Relaxed surfaces of TiGeTe4 (Cmc21)

Miller indices refer to the conventional cell with roughly a = 3.9 Å, b = 15.7 Å, c = 10.8 Å. A slab's termination, or an adsorbate's site, needn't be the most stable one. Unless it was free, the lattice is the bulk crystal's, which may come from another functional.

A (010) slab (4 Ge, 16 Te and 4 Ti atoms), relaxed in r2SCAN+D4:
24
Lattice="3.9104 0 0 0 10.8715 0 0 0 30.0003" pbc="T T F"
Te 1.955 2.586 7.385
Te 1.955 5.008 8.578
Te 0 0.004 8.868
Ti 0 3.005 9.429
Te 0 7.61 10.576
Ge 1.955 10.439 10.636
Te 1.955 2.171 11.343
Ge 0 5.005 11.264
Ti 1.955 8.434 12.489
Te 1.955 5.455 13.025
Te 0 10.44 13.294
Te 0 8.056 14.564
Te 0 2.62 15.436
Te 0 5.004 16.707
Te 1.955 0.02 16.975
Ti 1.955 2.998 17.511
Te 1.955 7.606 18.657
Ge 0 10.441 18.736
Te 0 2.174 19.425
Ge 1.955 5.003 19.364
Ti 0 8.44 20.572
Te 0 5.44 21.132
Te 1.955 10.444 21.422
Te 1.955 8.021 22.615

A (132) slab (8 Ge, 32 Te and 8 Ti atoms), relaxed in r2SCAN+D4 with the first 18 atoms held:
48
Lattice="9.9873 0 0 4.5933 12.5801 0 0 0 24.9316" pbc="T T F"
Ti 12.203 8.266 10.344
Te 3.448 2.226 10.658
Ge 8.412 5.49 11.135
Te 11.705 5.496 11.109
Te 9.5 8.751 11.152
Te 5.84 4.812 11.376
Te 12.638 10.674 12.111
Te 6.774 10.779 12.839
Ge 10.067 10.798 12.82
Ti 3.98 0.493 12.89
Te 6.682 1.436 12.913
Te 2.747 7.18 12.953
Ti 9.906 6.673 13.079
Te 1.151 0.634 13.393
Te 9.408 3.904 13.844
Ge 6.115 3.897 13.87
Te 7.204 7.158 13.887
Te 3.544 3.219 14.111
Te 5.627 10.467 6.084
Te 9.24 1.713 6.187
Ge 1.369 0.361 7.129
Te 11.192 4.748 7.139
Te 6.123 3.176 7.826
Ti 8.777 3.645 7.918
Te 4.003 7.221 8.331
Ti 4.361 10.078 8.273
Te 11.692 10.321 8.298
Te 8.159 6.391 8.588
Ge 10.794 6.81 8.618
Te 5.126 12.242 9.625
Ge 12.372 12.33 9.982
Te 9.095 12.399 10.056
Ti 6.217 2.144 10.26
Te 9.078 2.92 10.444
Te 5.151 8.585 10.383
Te 10.286 9.037 14.884
Ti 6.246 11.485 15.502
Ge 7.676 9.139 15.611
Ti 7.547 5.132 15.744
Te 8.925 12.378 15.682
Te 10.319 5.552 15.785
Te 4.363 9.597 16.098
Te 13.431 12.247 16.242
Ge 4.162 2.343 16.648
Te 6.896 2.749 16.768
Te 5.175 6.233 16.774
Te 1.112 0.715 17.4
Te 7.489 7.277 17.69

A (021) slab (4 Ge, 16 Te and 4 Ti atoms), relaxed in r2SCAN+D4 with the first 10 atoms held:
24
Lattice="3.9104 0 0 1.9552 13.5473 0 0 0 26.0586" pbc="T T F"
Te 3.91 6.017 10.534
Te 1.955 12.851 10.615
Te 1.955 9.205 11.227
Ge 1.955 6.694 12.222
Te 1.955 1.13 13.837
Te 3.91 4.381 13.849
Te 3.91 12.006 14.238
Te 3.91 8.281 14.344
Ti 1.955 6.189 14.897
Ti 1.955 13.545 15.68
Te 1.955 9.85 7.317
Te 3.91 13.206 7.345
Te 1.955 3.266 7.767
Te 1.955 7.182 7.758
Ti 3.91 1.302 8.591
Ti 3.91 8.731 9.184
Ge 3.91 11.446 9.431
Te 1.955 2.421 10.356
Ge 3.91 2.716 15.981
Te 3.91 7.102 16.77
Te 1.955 10.844 17.04
Te 1.955 4.141 17.124
Te 1.955 0.496 17.684
Ge 3.91 11.542 18.763

A (001) slab (2 Ge, 8 Te and 2 Ti atoms), relaxed in r2SCAN+D4 with the first 4 atoms held:
12
Lattice="3.9104 0 0 1.9552 8.0834 0 0 0 25.5789" pbc="T T F"
Te 3.91 6.113 12.329
Te 3.91 1.705 12.786
Ge 1.955 4.355 12.793
Ti 1.955 2.509 14.794
Te 1.955 6.185 7.44
Ti 3.91 5.664 9.504
Te 1.955 7.775 9.639
Te 1.955 3.713 10.097
Te 3.91 0.459 15.19
Te 3.91 4.427 15.579
Te 1.955 1.962 17.776
Ge 3.91 3.768 18.234

A (011) slab (6 Ge, 24 Te and 6 Ti atoms), relaxed in r2SCAN+D4 with the first 21 atoms held:
36
Lattice="3.9104 0 0 0 19.4821 0 0 0 31.2701" pbc="T T F"
Te 0 11.759 11.861
Te 0 7.917 12.693
Ti 1.955 9.971 13.079
Te 0 18.3 13.125
Te 1.955 15.063 13.532
Te 1.955 4.847 13.763
Te 0 11.484 14.548
Ge 0 16.263 14.899
Te 1.955 2.462 15.031
Ge 0 7.042 15.248
Te 1.955 8.76 15.844
Ti 0 4.393 15.879
Te 1.955 18.466 16.371
Te 1.955 14.624 17.203
Te 1.955 5.526 17.635
Ti 0 16.679 17.589
Te 0 2.289 18.043
Te 0 11.555 18.274
Te 1.955 18.192 19.058
Ge 1.955 3.489 19.409
Te 0 9.17 19.542
Te 1.955 4.9 7.45
Te 1.955 1.382 8.245
Ti 0 3.334 8.897
Te 0 17.68 9.242
Te 1.955 4.993 10.172
Te 0 15.281 10.49
Ge 1.955 0.379 10.769
Ti 1.955 17.197 11.36
Te 0 2.078 11.484
Ge 1.955 13.751 19.776
Ti 1.955 11.076 20.413
Te 0 15.482 20.369
Te 0 12.202 22.137
Te 1.955 8.899 22.514
Ge 0 10.131 23.908

A (043) slab (8 Ge, 32 Te and 8 Ti atoms), relaxed in r2SCAN+D4 with the first 25 atoms held:
48
Lattice="3.9104 0 0 1.9552 32.5703 0 0 0 29.125" pbc="T T F"
Te 3.91 14.108 11.901
Te 3.91 26.795 12.161
Te 1.955 30.057 12.206
Te 3.91 10.478 12.746
Ge 1.955 18.613 12.75
Te 1.955 23.11 12.671
Te 3.91 6.558 13.038
Ti 1.955 15.903 13.007
Te 3.91 20.233 13.578
Te 1.955 3.369 13.673
Ti 1.955 8.538 13.705
Ge 1.955 27.794 13.681
Te 1.955 0.832 14.599
Te 1.955 13.519 14.859
Te 3.91 16.781 14.904
Ge 3.91 5.337 15.448
Te 3.91 9.834 15.369
Te 3.91 29.772 15.444
Ti 3.91 2.627 15.705
Te 3.91 25.852 15.736
Te 1.955 6.957 16.276
Ge 3.91 14.518 16.379
Te 1.955 22.664 16.371
Ti 1.955 27.833 16.403
Te 1.955 20.126 17.297
Te 1.955 4.271 7.403
Te 1.955 0.676 7.712
Te 1.955 29.94 8.273
Ti 3.91 2.521 8.622
Te 1.955 27.4 9.205
Te 1.955 23.522 9.983
Te 1.955 3.993 10.111
Ge 3.91 31.914 10.079
Te 1.955 19.87 10.292
Ti 3.91 29.193 10.309
Te 3.91 0.93 11.017
Te 3.91 16.646 10.952
Ti 3.91 21.723 11.148
Te 3.91 0.278 17.595
Te 1.955 3.526 17.564
Te 3.91 29.096 18.058
Ge 3.91 24.627 18.159
Ti 3.91 21.891 18.423
Te 1.955 26.255 18.995
Ge 1.955 1.3 19.152
Te 3.91 19.443 20.203
Te 1.955 22.766 20.287
Ge 1.955 20.47 21.754

A (041) slab (6 Ge, 24 Te and 6 Ti atoms), relaxed in r2SCAN+D4 with the first 15 atoms held:
36
Lattice="3.9104 0 0 1.9552 23.197 0 0 0 27.1471" pbc="T T F"
Te 3.91 10.916 11.5
Ge 3.91 16.709 11.505
Te 3.91 23.071 11.684
Te 3.91 2.842 12.22
Te 1.955 14.034 12.421
Ti 1.955 9.313 12.953
Te 1.955 6.342 13.483
Ti 3.91 15.477 13.933
Ge 1.955 11.832 13.986
Te 1.955 17.64 13.987
Te 1.955 21.246 14.927
Te 3.91 9.208 15.041
Te 3.91 0.726 15.288
Ge 3.91 6.519 15.293
Te 3.91 12.88 15.473
Te 3.909 18.395 7.386
Te 3.909 21.082 7.646
Te 3.911 1.072 8.589
Ti 1.954 19.505 9.15
Te 1.955 16.514 9.689
Te 3.91 4.438 10.01
Ti 1.955 2.324 10.225
Ge 1.955 22.038 10.158
Te 3.91 8.235 11.146
Te 3.908 19.407 11.231
Te 1.955 15.825 15.983
Te 1.955 3.854 16.207
Ti 3.911 22.3 16.751
Te 3.911 19.327 17.294
Ti 3.911 5.294 17.71
Ge 1.956 1.644 17.774
Te 1.955 7.47 17.812
Te 1.956 22.221 18.806
Ge 1.956 19.516 19.141
Te 3.911 2.685 19.27
Te 1.956 5.614 19.772

A (031) slab (10 Ge, 40 Te and 10 Ti atoms), relaxed in r2SCAN+D4 with the first 28 atoms held:
60
Lattice="3.9104 0 0 0 36.4015 0 0 0 28.668" pbc="T T F"
Ge 1.955 31.511 11.661
Ti 0 17.208 11.79
Ge 1.955 13.589 12.223
Te 1.955 23.049 12.178
Te 1.955 8.076 12.294
Te 1.955 25.749 12.259
Te 0 28.946 12.851
Te 0 11.089 13.544
Te 0 14.786 13.592
Te 1.955 17.794 13.816
Ti 0 24.307 13.871
Te 0 32.695 14.033
Ge 0 8.44 14.076
Ti 1.955 30.539 14.204
Ge 0 26.919 14.637
Te 0 36.38 14.592
Te 0 2.678 14.673
Te 0 21.406 14.708
Te 1.955 5.875 15.265
Te 1.955 24.419 15.959
Te 1.955 28.116 16.006
Te 0 31.125 16.23
Ti 1.955 1.236 16.286
Te 1.955 9.624 16.447
Ge 1.955 21.771 16.49
Ti 0 7.467 16.618
Te 1.955 13.309 17.007
Ge 1.955 3.848 17.051
Te 1.955 32.803 7.396
Te 1.955 35.504 7.421
Te 0 2.375 8.147
Ti 0 34.063 9.054
Te 0 5.817 9.218
Ti 1.955 3.742 9.695
Ge 0 0.264 9.848
Te 0 9.709 9.771
Te 0 12.413 9.822
Te 0 31.134 9.872
Te 1.955 15.695 10.406
Te 1.955 34.156 11.135
Te 1.955 1.373 11.316
Ti 1.955 10.981 11.449
Te 1.955 19.263 11.486
Te 0 4.527 11.625
Te 1.955 16.022 17.037
Te 1.955 34.741 17.147
Te 0 19.224 17.661
Te 0 1.367 18.344
Te 0 5.045 18.434
Te 1.955 8.027 18.623
Ti 0 14.559 18.688
Te 0 22.982 18.897
Ti 1.955 20.807 19.017
Ge 0 35.116 18.97
Ge 0 17.187 19.437
Te 0 11.658 19.546
Te 1.955 14.701 20.744
Te 1.955 18.375 20.822
Te 0 21.336 21.036
Ge 1.955 12.049 21.363

A (061) slab (8 Ge, 32 Te and 8 Ti atoms), relaxed in r2SCAN+D4 with the first 24 atoms held:
48
Lattice="3.9104 0 0 1.9552 33.6014 0 0 0 28.2433" pbc="T T F"
Ti 1.955 17.95 11.89
Te 1.955 22.701 11.893
Te 1.955 14.938 12.082
Te 3.91 31.763 12.18
Te 3.91 6.535 12.581
Te 3.91 1.051 13.047
Te 3.91 9.154 13.241
Ge 1.955 20.337 13.2
Ti 3.91 23.964 13.558
Ge 3.91 14.91 13.9
Te 1.955 26.107 13.855
Te 3.91 17.611 13.952
Ti 1.955 7.398 14.505
Te 1.955 12.148 14.508
Te 1.955 4.386 14.697
Te 3.91 21.211 14.795
Te 1.955 29.584 15.196
Te 1.955 24.1 15.663
Ge 1.955 9.785 15.816
Te 1.955 32.203 15.857
Ti 3.91 13.412 16.173
Ge 3.91 4.358 16.515
Te 1.955 15.555 16.471
Te 3.91 7.058 16.567
Te 3.91 27.604 7.374
Te 3.91 30.244 7.941
Te 1.955 33.303 9.242
Ti 1.955 28.504 9.255
Te 1.955 25.469 9.45
Te 3.91 17.054 10.003
Ge 1.955 30.91 10.547
Te 3.91 19.69 10.579
Ti 1.955 0.763 11.01
Te 3.91 2.889 11.036
Ge 3.91 25.458 11.275
Te 3.91 28.17 11.314
Te 1.955 1.608 17.123
Ti 3.91 30.43 17.129
Te 3.91 27.415 17.335
Te 3.91 10.643 17.429
Te 1.955 13.521 18.251
Ge 3.91 32.841 18.434
Ti 3.91 2.87 18.78
Te 1.955 5.021 19.125
Ge 1.955 27.394 19.191
Te 1.955 30.119 19.162
Te 3.91 0.103 20.037
Te 1.955 2.958 20.866

A (112) slab (8 Ge, 32 Te and 8 Ti atoms), relaxed in r2SCAN+D4 with the first 18 atoms held:
48
Lattice="8.3165 0 0 1.8387 13.2656 0 0 0 28.0638" pbc="T T F"
Ti 5.418 10.16 11.919
Ge 2.854 0.963 12.095
Te 3.385 4.359 12.171
Te 5.74 7.317 12.48
Ti 1.059 2.851 12.886
Te 8.135 0.225 13.137
Ge 2.705 6.591 13.532
Te 3.092 10.007 13.58
Te 5.942 12.522 13.725
Te 6.976 9.099 14.091
Te 6.899 2.349 14.258
Te 8.852 5.358 14.484
Ti 4.499 7.982 15.034
Ge 3.773 12.05 15.21
Te 2.466 2.181 15.286
Te 4.821 5.139 15.595
Ti 0.14 0.673 16.001
Te 9.054 11.312 16.252
Te 4.724 0.049 7.088
Te 2.444 3.457 8.034
Ge 4.943 2.483 8.236
Te 3.906 6.832 8.695
Te 6.548 9.675 9.317
Ti 6.31 12.55 9.514
Ti 2.137 5.154 10.01
Te 3.851 12.201 10.452
Ge 3.758 8.575 10.57
Te 5.216 1.515 10.784
Te 8.141 4.002 10.836
Te 8.061 11.146 11.033
Te 1.402 7.609 11.363
Te 2.128 7.819 16.623
Ge 1.795 4.434 16.659
Te 4.99 10.295 16.86
Te 6.014 6.956 17.234
Te 6.004 0.261 17.309
Te 8.052 3.155 17.748
Ti 3.624 5.867 18.097
Ge 2.748 9.828 18.335
Te 3.422 13.154 18.408
Te 3.801 2.921 18.758
Ti 9.358 11.831 18.965
Ge 1.272 2.19 19.761
Te 3.333 7.893 20.01
Te 8.591 9.575 20.286
Te 4.579 4.922 20.418
Te 7 11.826 20.611
Te 7.292 0.255 21.094

A (112) slab (12 Ge, 48 Te and 12 Ti atoms), relaxed in r2SCAN+D4 with the first 18 atoms held:
72
Lattice="8.3165 0 0 1.8387 13.2656 0 0 0 34.2936" pbc="T T F"
Ti 4.499 7.982 15.034
Ge 3.773 12.05 15.21
Te 2.466 2.181 15.286
Te 4.821 5.139 15.595
Ti 0.14 0.673 16.001
Te 9.054 11.312 16.252
Ge 1.785 4.413 16.646
Te 2.173 7.829 16.695
Te 5.022 10.344 16.84
Te 6.057 6.921 17.206
Te 5.979 0.171 17.373
Te 7.933 3.18 17.599
Ti 3.58 5.804 18.149
Ge 2.854 9.872 18.325
Te 1.547 0.003 18.401
Te 3.901 2.961 18.71
Ti 9.376 11.761 19.116
Te 8.135 9.134 19.367
Te 6.621 13.228 7.042
Ge 4.969 2.407 8.196
Te 2.405 3.222 8.242
Te 4.046 6.612 8.805
Te 6.57 9.599 9.328
Ti 6.334 12.477 9.465
Ti 2.282 4.998 10.176
Te 3.842 12.125 10.33
Ge 3.816 8.453 10.59
Te 5.25 1.442 10.727
Te 8.177 4.027 10.913
Te 8.063 11.097 11.031
Te 1.427 7.503 11.318
Ge 2.789 0.933 11.886
Ti 5.395 10.142 11.912
Te 3.544 4.249 12.375
Te 5.731 7.219 12.456
Ti 0.987 2.902 13.036
Te 8.121 0.284 13.135
Ge 2.643 6.563 13.538
Te 3.091 10.019 13.551
Te 5.871 12.553 13.623
Te 6.929 9.095 14.046
Te 6.853 2.37 14.306
Te 8.793 5.348 14.484
Ge 0.856 2.231 19.782
Te 1.258 5.652 19.774
Te 4.082 8.156 19.953
Te 5.132 4.741 20.328
Te 6.911 11.288 20.463
Te 7.001 0.976 20.697
Ti 2.638 3.62 21.265
Ge 1.91 7.673 21.474
Te 2.478 11.111 21.51
Te 3.069 0.816 21.819
Ti 8.455 9.609 22.219
Te 7.116 7.023 22.314
Te 8.57 3.455 22.817
Ge 8.278 0.07 22.882
Te 3.099 5.926 23.104
Te 4.16 2.637 23.511
Te 5.956 9.212 23.465
Te 8.041 12.085 23.971
Ti 1.762 1.529 24.309
Ge 0.812 5.465 24.512
Te 1.495 8.776 24.641
Te 3.777 11.828 24.974
Ti 7.402 7.452 25.087
Ge 9.572 11.105 25.981
Te 1.387 3.549 26.217
Te 6.584 5.173 26.359
Te 2.644 0.579 26.652
Te 5.004 7.43 26.678
Te 7.141 9.074 27.255

A (133) slab (10 Ge, 40 Te and 10 Ti atoms), relaxed in r2SCAN+D4 with the first 27 atoms held:
60
Lattice="9.9873 0 0 -3.0974 14.4341 0 0 0 28.4327" pbc="T T F"
Te 1.718 2.928 11.801
Ge 8.412 2.916 11.826
Te 5.84 2.205 11.934
Te -0.917 9.869 12.118
Ge 2.376 9.891 12.103
Te -0.487 6.115 12.461
Ti 0.882 12.112 12.603
Te 3.584 13.033 12.803
Te -1.946 12.155 13.123
Te 2.651 7.821 13.767
Te 2.747 4.232 13.931
Ti -0.081 3.71 13.959
Ge 6.115 0.834 14.21
Te 9.408 0.846 14.185
Te 3.544 0.123 14.318
Ge 0.08 7.809 14.487
Te 6.774 7.787 14.501
Te 7.204 4.033 14.845
Ti -1.414 10.03 14.986
Te 1.288 10.951 15.187
Te 5.745 10.073 15.507
Te 0.354 5.739 16.151
Ti 7.609 1.628 16.343
Te 0.45 2.15 16.315
Ge 0.721 13.187 16.593
Te 4.014 13.198 16.569
Te -1.85 12.475 16.702
Te 4.226 14.113 7.509
Te 0.91 2.592 7.631
Te 4.936 8.943 7.62
Te 5.762 1.796 8.205
Ti 8.53 1.937 8.623
Ge 4.804 11.14 9.177
Ge 0.718 4.589 9.35
Te 3.98 5.16 9.394
Te 8.048 4.426 9.59
Te 2.126 11.785 9.564
Ti 4.19 7.954 9.864
Te 1.582 8.12 10.114
Ti 3.03 14.238 10.272
Te 9.036 0.477 10.708
Te 0.328 14.218 10.853
Te 5.062 9.87 11.541
Ti 2.206 5.735 11.67
Te 5.118 6.129 11.667
Ge 7.746 5.752 16.863
Te 4.826 1.909 17.032
Te 4.43 5.751 16.999
Ti 6.308 8.036 17.309
Te -0.969 8.831 17.556
Te 3.872 8.139 18.463
Te 7.81 3.713 18.588
Ti 2.218 14.093 18.619
Te 8.045 0.129 18.726
Ge 5.118 3.804 18.885
Ge -1.504 11.038 18.976
Te 1.429 11.399 19.231
Te 6.116 9.55 19.619
Te 4.242 1.311 20.481
Te 2.022 13.177 21.253

A (133) slab (10 Ge, 40 Te and 10 Ti atoms), relaxed in r2SCAN+D4 with the first 27 atoms held:
60
Lattice="9.9873 0 0 -3.0974 14.4341 0 0 0 28.4327" pbc="T T F"
Te 1.718 2.928 11.801
Ge 8.412 2.916 11.826
Te 5.84 2.205 11.934
Te -0.917 9.869 12.118
Ge 2.376 9.891 12.103
Te -0.487 6.115 12.461
Ti 0.882 12.112 12.603
Te 3.584 13.033 12.803
Te -1.946 12.155 13.123
Te 2.651 7.821 13.767
Te 2.747 4.232 13.931
Ti -0.081 3.71 13.959
Ge 6.115 0.834 14.21
Te 9.408 0.846 14.185
Te 3.544 0.123 14.318
Ge 0.08 7.809 14.487
Te 6.774 7.787 14.501
Te 7.204 4.033 14.845
Ti -1.414 10.03 14.986
Te 1.288 10.951 15.187
Te 5.745 10.073 15.507
Te 0.354 5.739 16.151
Ti 7.609 1.628 16.343
Te 0.45 2.15 16.315
Ge 0.721 13.187 16.593
Te 4.014 13.198 16.569
Te -1.85 12.475 16.702
Te 4.232 14.116 7.522
Te 4.919 8.956 7.613
Te 0.913 2.622 7.651
Te 5.768 1.802 8.207
Ti 8.536 1.947 8.632
Ge 4.789 11.147 9.177
Ge 0.71 4.65 9.337
Te 3.969 5.164 9.376
Te 8.045 4.437 9.594
Te 2.11 11.795 9.569
Ti 4.178 7.956 9.855
Te 1.571 8.122 10.111
Ti 3.037 14.242 10.274
Te 9.04 0.476 10.711
Te 0.332 14.224 10.86
Te 5.058 9.869 11.536
Ti 2.202 5.728 11.661
Te 5.108 6.126 11.653
Ge 7.754 5.746 16.865
Te 4.831 1.925 17.041
Te 4.463 5.766 17.081
Ti 6.324 8.039 17.307
Te -0.96 8.819 17.552
Te 3.859 8.163 18.453
Te 7.848 3.707 18.592
Ti 2.211 14.1 18.628
Te 8.041 0.126 18.727
Ge 5.168 3.769 18.937
Ge -1.493 11.025 18.96
Te 1.411 11.383 19.228
Te 6.128 9.537 19.62
Te 4.301 1.356 20.511
Te 2.029 13.17 21.241

A (113) slab (8 Ge, 32 Te and 8 Ti atoms), relaxed in r2SCAN+D4 with the first 17 atoms held:
48
Lattice="8.3165 0 0 2.758 15.7546 0 0 0 25.8306" pbc="T T F"
Te 6.66 8.092 10.986
Ti 6.338 10.99 10.998
Te 7.818 2.87 11.746
Ge 3.624 7.172 11.873
Ge 5.612 14.943 11.975
Te 1.455 5.775 12.563
Te 4.012 10.511 12.596
Te 3.385 2.502 12.721
Te 7.895 9.52 12.917
Te 2.576 14.013 12.851
Ti 1.059 0.883 13.123
Te 6.861 12.948 13.235
Te 5.74 5.341 13.609
Ti 5.418 8.239 13.621
Te 6.899 0.119 14.369
Ge 2.705 4.421 14.496
Ge 4.692 12.192 14.597
Te 6.925 15.035 6.889
Te 4.78 7.831 7.177
Te 2.207 3.979 7.62
Te 7.46 11.029 8.323
Ge 3.949 1.238 8.725
Ti 3.081 6.43 8.653
Te 8.746 5.582 8.917
Ge 4.567 9.626 9.104
Ti 7.115 13.744 9.094
Te 1.418 1.068 9.85
Te 2.273 8.622 10.038
Te 4.723 13.16 10.032
Te 4.512 5.052 10.325
Te 8.949 12.14 10.312
Ti 1.848 3.654 10.568
Te 7.949 15.714 10.744
Te 2.974 7.75 15.04
Te 0.572 2.969 15.242
Te 5.323 15.457 15.273
Te 6.888 6.81 15.595
Te 9.994 11.328 15.692
Ti 2.946 13.994 15.675
Te 5.785 10.188 15.979
Ti 4.444 5.632 16.142
Te 4.616 2.733 16.542
Ge 3.389 9.495 17.014
Ge 2.005 1.596 17.073
Te 9.339 13.369 17.495
Te 3.217 15.146 18.148
Te 3.655 6.892 18.426
Te 5.292 4.541 18.533
